Relaxed structures: K(110) on BaO-ended BaTiO3(001) (cubic perovskite structure)

The metal film is strained to fit the substrate, and the learned potential PET-MAD placed it. DFT then relaxed the substrate's upper half and the film's two nearest planes, with the rest of the film rigid.

The interface (24 Ba, 24 K, 72 O and 24 Ti atoms), relaxed in r2SCAN+rVV10:
144
Lattice="3.9824 3.9824 0 -15.9296 15.9296 0 0 0 34.7146" pbc="T T F"
O -0.102 1.927 5.5
O -2.054 3.88 5.5
O 1.928 3.88 5.5
O -4.084 5.91 5.5
O -0.102 5.91 5.5
O -6.037 7.863 5.5
O -2.054 7.863 5.5
O -8.066 9.892 5.5
O -4.084 9.892 5.5
O -10.019 11.845 5.5
O -6.037 11.845 5.5
O -12.049 13.875 5.5
O -8.066 13.875 5.5
O -14.001 15.828 5.5
O -10.019 15.828 5.5
O -12.049 17.857 5.5
Ti -1.915 2.065 5.63
Ti 2.067 2.065 5.63
Ti -5.898 6.048 5.63
Ti -1.915 6.048 5.63
Ti -9.88 10.03 5.63
Ti -5.898 10.03 5.63
Ti -13.863 14.012 5.63
Ti -9.88 14.012 5.63
Ba 0.009 0.009 7.445
Ba -3.973 3.991 7.445
Ba 0.009 3.991 7.445
Ba -7.955 7.973 7.445
Ba -3.973 7.974 7.445
Ba -11.938 11.956 7.445
Ba -7.955 11.956 7.445
Ba -11.938 15.938 7.445
O 1.979 1.978 7.501
O -2.004 5.961 7.501
O 1.979 5.961 7.501
O -5.986 9.943 7.501
O -2.004 9.943 7.501
O -9.969 13.925 7.501
O -5.986 13.925 7.501
O -9.969 17.908 7.501
Ti -1.991 1.991 9.521
O 0 1.991 9.521
Ti 1.991 1.991 9.521
O -1.991 3.982 9.521
O 1.991 3.982 9.521
Ti -5.974 5.974 9.521
O -3.982 5.974 9.521
Ti -1.991 5.974 9.521
O 0 5.974 9.521
O -5.974 7.965 9.521
O -1.991 7.965 9.521
Ti -9.956 9.956 9.521
O -7.965 9.956 9.521
Ti -5.974 9.956 9.521
O -3.982 9.956 9.521
O -9.956 11.947 9.521
O -5.974 11.947 9.521
Ti -13.938 13.938 9.521
O -11.947 13.938 9.521
Ti -9.956 13.938 9.521
O -7.965 13.938 9.521
O -13.938 15.93 9.521
O -9.956 15.93 9.521
O -11.947 17.921 9.521
Ba -0.003 0.002 11.476
O 1.99 1.99 11.493
Ba -3.982 3.982 11.462
Ba -0.003 3.986 11.474
O -1.986 5.967 11.486
O 1.989 5.974 11.494
Ba -7.967 7.967 11.452
Ba -3.984 7.967 11.451
O -1.986 9.949 11.46
O -5.978 9.959 11.46
Ba -11.947 11.946 11.475
Ba -7.969 11.951 11.463
O -9.953 13.934 11.493
O -5.978 13.942 11.485
Ba -11.948 15.93 11.476
O -9.955 17.918 11.493
O -0.001 1.994 13.533
Ti 1.978 2.008 13.55
O -1.999 3.98 13.536
O 1.985 3.978 13.534
Ti -5.982 5.988 13.508
O -3.975 5.978 13.495
Ti -2.02 6.007 13.534
O -0.003 5.979 13.535
O -5.973 7.959 13.481
O -1.998 7.953 13.496
Ti -9.941 9.944 13.535
O -7.967 9.949 13.495
Ti -5.976 9.964 13.509
O -3.979 9.955 13.481
O -9.949 11.935 13.536
O -5.968 11.947 13.495
Ti -13.941 13.943 13.55
O -11.941 13.932 13.534
O -7.956 13.93 13.536
O -13.939 15.921 13.534
O -9.951 15.918 13.534
O -11.944 17.919 13.534
Ti -2.012 2.017 13.55
Ti -9.95 13.935 13.55
Ba -0.01 0.009 15.369
Ba -4.022 4.024 15.367
Ba -0.027 4.009 15.373
Ba -7.921 7.924 15.377
Ba -4.032 8.017 15.377
O -5.971 9.952 15.382
O -1.992 9.954 15.382
Ba -11.928 11.927 15.372
Ba -7.932 11.914 15.366
Ba -11.945 15.927 15.369
O 1.986 1.992 15.487
O -2.031 6.01 15.483
O 1.979 5.982 15.486
O -9.943 13.921 15.487
O -5.932 13.894 15.483
O -9.95 17.91 15.487
K -2.396 6.371 18.221
K -5.583 13.539 18.229
K 1.938 2.033 18.294
K 1.837 6.119 18.281
K -9.821 13.794 18.277
K -9.923 17.877 18.296
K -1.705 9.633 21.428
K -6.382 10.328 21.466
K 3.683 4.231 21.905
K -0.892 4.824 21.895
K -7.193 15.108 21.886
K -11.755 15.687 21.904
K 1.586 2.329 25.454
K 0.923 6.975 25.454
K -3.723 7.638 25.454
K -4.387 12.284 25.454
K -9.033 12.948 25.454
K -9.697 17.594 25.454
K 3.578 4.32 29.203
K -1.069 4.984 29.203
K -1.732 9.63 29.203
K -6.378 10.293 29.203
K -7.042 14.94 29.203
K -11.688 15.603 29.203

The substrate's slab alone (24 Ba, 72 O and 24 Ti atoms), relaxed in r2SCAN+rVV10:
120
Lattice="3.9824 3.9824 0 -15.9296 15.9296 0 0 0 34.7146" pbc="T T F"
O -0.102 1.927 5.5
O -2.054 3.88 5.5
O 1.928 3.88 5.5
O -4.084 5.91 5.5
O -0.102 5.91 5.5
O -6.037 7.863 5.5
O -2.054 7.863 5.5
O -8.066 9.892 5.5
O -4.084 9.892 5.5
O -10.019 11.845 5.5
O -6.037 11.845 5.5
O -12.049 13.875 5.5
O -8.066 13.875 5.5
O -14.001 15.828 5.5
O -10.019 15.828 5.5
O -12.049 17.857 5.5
Ti -1.915 2.065 5.63
Ti 2.067 2.065 5.63
Ti -5.898 6.048 5.63
Ti -1.915 6.048 5.63
Ti -9.88 10.03 5.63
Ti -5.898 10.03 5.63
Ti -13.863 14.012 5.63
Ti -9.88 14.012 5.63
Ba 0.009 0.009 7.445
Ba -3.973 3.991 7.445
Ba 0.009 3.991 7.445
Ba -7.955 7.973 7.445
Ba -3.973 7.974 7.445
Ba -11.938 11.956 7.445
Ba -7.955 11.956 7.445
Ba -11.938 15.938 7.445
O 1.979 1.978 7.501
O -2.004 5.961 7.501
O 1.979 5.961 7.501
O -5.986 9.943 7.501
O -2.004 9.943 7.501
O -9.969 13.925 7.501
O -5.986 13.925 7.501
O -9.969 17.908 7.501
Ti -1.991 1.991 9.521
O 0 1.991 9.521
Ti 1.991 1.991 9.521
O -1.991 3.982 9.521
O 1.991 3.982 9.521
Ti -5.974 5.974 9.521
O -3.982 5.974 9.521
Ti -1.991 5.974 9.521
O 0 5.974 9.521
O -5.974 7.965 9.521
O -1.991 7.965 9.521
Ti -9.956 9.956 9.521
O -7.965 9.956 9.521
Ti -5.974 9.956 9.521
O -3.982 9.956 9.521
O -9.956 11.947 9.521
O -5.974 11.947 9.521
Ti -13.938 13.938 9.521
O -11.947 13.938 9.521
Ti -9.956 13.938 9.521
O -7.965 13.938 9.521
O -13.938 15.93 9.521
O -9.956 15.93 9.521
O -11.947 17.921 9.521
O -1.99 1.993 11.481
O 1.993 1.993 11.481
Ba -0.001 3.983 11.467
Ba 3.98 3.983 11.467
O -5.973 5.973 11.482
O -1.99 5.974 11.482
Ba -3.985 7.964 11.467
Ba -0.001 7.965 11.467
O -9.954 9.956 11.482
O -5.972 9.956 11.482
Ba -7.967 11.947 11.467
Ba -3.984 11.946 11.467
O -13.936 13.94 11.481
O -9.954 13.94 11.481
Ba -11.95 15.93 11.467
Ba -7.968 15.93 11.467
O 0.008 1.992 13.524
Ti 1.978 1.993 13.547
O -1.987 3.983 13.524
O 1.995 3.985 13.524
O -3.977 5.971 13.526
Ti -2.003 5.977 13.546
O 0.007 5.973 13.524
Ti 1.98 5.977 13.547
O -5.972 7.961 13.525
O -1.988 7.961 13.525
O -7.957 9.954 13.525
Ti -5.988 9.952 13.548
O -3.976 9.951 13.525
Ti -2.005 9.955 13.549
O -5.97 11.945 13.525
O -9.952 11.951 13.523
O -11.937 13.94 13.524
Ti -9.971 13.938 13.546
O -7.955 13.939 13.523
Ti -5.988 13.937 13.545
O -13.934 15.935 13.524
O -9.951 15.935 13.524
O -11.938 17.922 13.524
Ti -9.97 17.921 13.547
O -1.988 1.991 15.44
Ba -0.004 3.987 15.404
Ba 3.977 3.986 15.403
O -5.97 5.973 15.441
O -1.988 5.971 15.443
Ba -3.986 7.963 15.405
Ba -0.003 7.967 15.405
O -9.953 9.954 15.442
O -5.969 9.955 15.44
Ba -7.972 11.949 15.404
Ba -3.991 11.949 15.405
O -13.934 13.939 15.44
O -9.951 13.938 15.439
Ba -11.953 15.932 15.403
Ba -7.97 15.931 15.404
O -13.934 17.921 15.44

The strained film alone (24 K atoms), relaxed in r2SCAN+rVV10:
24
Lattice="3.9824 3.9824 0 -15.9296 15.9296 0 0 0 34.7146" pbc="T T F"
K -3.571 7.506 18.241
K 1.693 2.243 18.284
K 1.1 6.818 18.272
K -4.361 12.278 18.316
K -9.056 12.992 18.279
K -9.673 17.591 18.277
K 3.595 4.315 21.828
K -1.061 4.988 21.809
K -1.745 9.655 21.779
K -6.404 10.331 21.832
K -7.051 14.961 21.812
K -11.68 15.607 21.823
K 1.586 2.329 25.454
K 0.923 6.975 25.454
K -3.723 7.638 25.454
K -4.387 12.284 25.454
K -9.033 12.948 25.454
K -9.697 17.594 25.454
K 3.578 4.32 29.203
K -1.069 4.984 29.203
K -1.732 9.63 29.203
K -6.378 10.293 29.203
K -7.042 14.94 29.203
K -11.688 15.603 29.203

The substrate's slab alone (24 Ba, 72 O and 24 Ti atoms), relaxed in r2SCAN+rVV10:
120
Lattice="3.9824 3.9824 0 -15.9296 15.9296 0 0 0 34.7146" pbc="T T F"
O -0.102 1.927 5.5
O -2.054 3.88 5.5
O 1.928 3.88 5.5
O -4.084 5.91 5.5
O -0.102 5.91 5.5
O -6.037 7.863 5.5
O -2.054 7.863 5.5
O -8.066 9.892 5.5
O -4.084 9.892 5.5
O -10.019 11.845 5.5
O -6.037 11.845 5.5
O -12.049 13.875 5.5
O -8.066 13.875 5.5
O -14.001 15.828 5.5
O -10.019 15.828 5.5
O -12.049 17.857 5.5
Ti -1.915 2.065 5.63
Ti 2.067 2.065 5.63
Ti -5.898 6.048 5.63
Ti -1.915 6.048 5.63
Ti -9.88 10.03 5.63
Ti -5.898 10.03 5.63
Ti -13.863 14.012 5.63
Ti -9.88 14.012 5.63
Ba 0.009 0.009 7.445
Ba -3.973 3.991 7.445
Ba 0.009 3.991 7.445
Ba -7.955 7.973 7.445
Ba -3.973 7.974 7.445
Ba -11.938 11.956 7.445
Ba -7.955 11.956 7.445
Ba -11.938 15.938 7.445
O 1.979 1.978 7.501
O -2.004 5.961 7.501
O 1.979 5.961 7.501
O -5.986 9.943 7.501
O -2.004 9.943 7.501
O -9.969 13.925 7.501
O -5.986 13.925 7.501
O -9.969 17.908 7.501
Ti -1.991 1.991 9.521
O 0 1.991 9.521
Ti 1.991 1.991 9.521
O -1.991 3.982 9.521
O 1.991 3.982 9.521
Ti -5.974 5.974 9.521
O -3.982 5.974 9.521
Ti -1.991 5.974 9.521
O 0 5.974 9.521
O -5.974 7.965 9.521
O -1.991 7.965 9.521
Ti -9.956 9.956 9.521
O -7.965 9.956 9.521
Ti -5.974 9.956 9.521
O -3.982 9.956 9.521
O -9.956 11.947 9.521
O -5.974 11.947 9.521
Ti -13.938 13.938 9.521
O -11.947 13.938 9.521
Ti -9.956 13.938 9.521
O -7.965 13.938 9.521
O -13.938 15.93 9.521
O -9.956 15.93 9.521
O -11.947 17.921 9.521
O 1.986 1.994 11.476
Ba 0.004 3.976 11.461
O -1.996 5.977 11.476
O 1.986 5.977 11.476
Ba -3.979 7.959 11.461
Ba 0.004 7.959 11.461
O -5.979 9.959 11.476
O -1.996 9.959 11.476
Ba -7.961 11.941 11.461
Ba -3.978 11.941 11.461
O -9.961 13.942 11.476
O -5.978 13.942 11.476
Ba -11.943 15.924 11.461
Ba -7.961 15.924 11.461
O -9.961 17.924 11.476
Ba -11.943 19.906 11.461
O -0.019 1.999 13.516
O -2.001 4 13.516
O 1.982 4 13.516
Ti -1.962 5.94 13.538
Ti 2.02 5.94 13.538
O -4.001 5.981 13.516
O -0.019 5.981 13.516
O -5.983 7.982 13.516
O -2.001 7.982 13.516
Ti -5.945 9.922 13.538
Ti -1.962 9.922 13.538
O -7.984 9.963 13.516
O -4.001 9.963 13.516
O -9.966 11.965 13.516
O -5.983 11.965 13.516
O -11.966 13.946 13.516
Ti -9.927 13.904 13.538
O -7.984 13.946 13.516
Ti -5.945 13.904 13.538
O -13.948 15.947 13.516
O -9.966 15.947 13.516
Ti -13.909 17.887 13.538
O -11.966 17.928 13.516
Ti -9.927 17.887 13.538
O 1.98 2.001 15.429
Ba 0.012 3.967 15.394
O -2.002 5.983 15.429
O 1.98 5.983 15.429
Ba -3.971 7.949 15.394
Ba 0.012 7.949 15.394
O -5.985 9.966 15.429
O -2.002 9.966 15.429
Ba -7.953 11.931 15.394
Ba -3.971 11.931 15.394
O -9.967 13.948 15.429
O -5.985 13.948 15.429
Ba -11.935 15.914 15.394
Ba -7.953 15.914 15.394
O -9.967 17.93 15.429
Ba -11.935 19.896 15.394

The strained film alone (24 K atoms), relaxed in r2SCAN+rVV10:
24
Lattice="3.9824 3.9824 0 -15.9296 15.9296 0 0 0 34.7146" pbc="T T F"
K 1.891 2.418 17.729
K -2.755 3.081 17.729
K -3.419 7.728 17.729
K -8.065 8.391 17.729
K -8.729 13.037 17.729
K -13.375 13.701 17.729
K -0.1 0.426 21.478
K -0.764 5.073 21.478
K -5.41 5.736 21.478
K -6.074 10.383 21.478
K -10.72 11.046 21.478
K -11.384 15.692 21.478
K 1.891 2.418 25.226
K -2.755 3.081 25.226
K -3.419 7.728 25.226
K -8.065 8.391 25.226
K -8.729 13.037 25.226
K -13.375 13.701 25.226
K -0.1 0.426 28.975
K -0.764 5.073 28.975
K -5.41 5.736 28.975
K -6.074 10.383 28.975
K -10.72 11.046 28.975
K -11.384 15.692 28.975
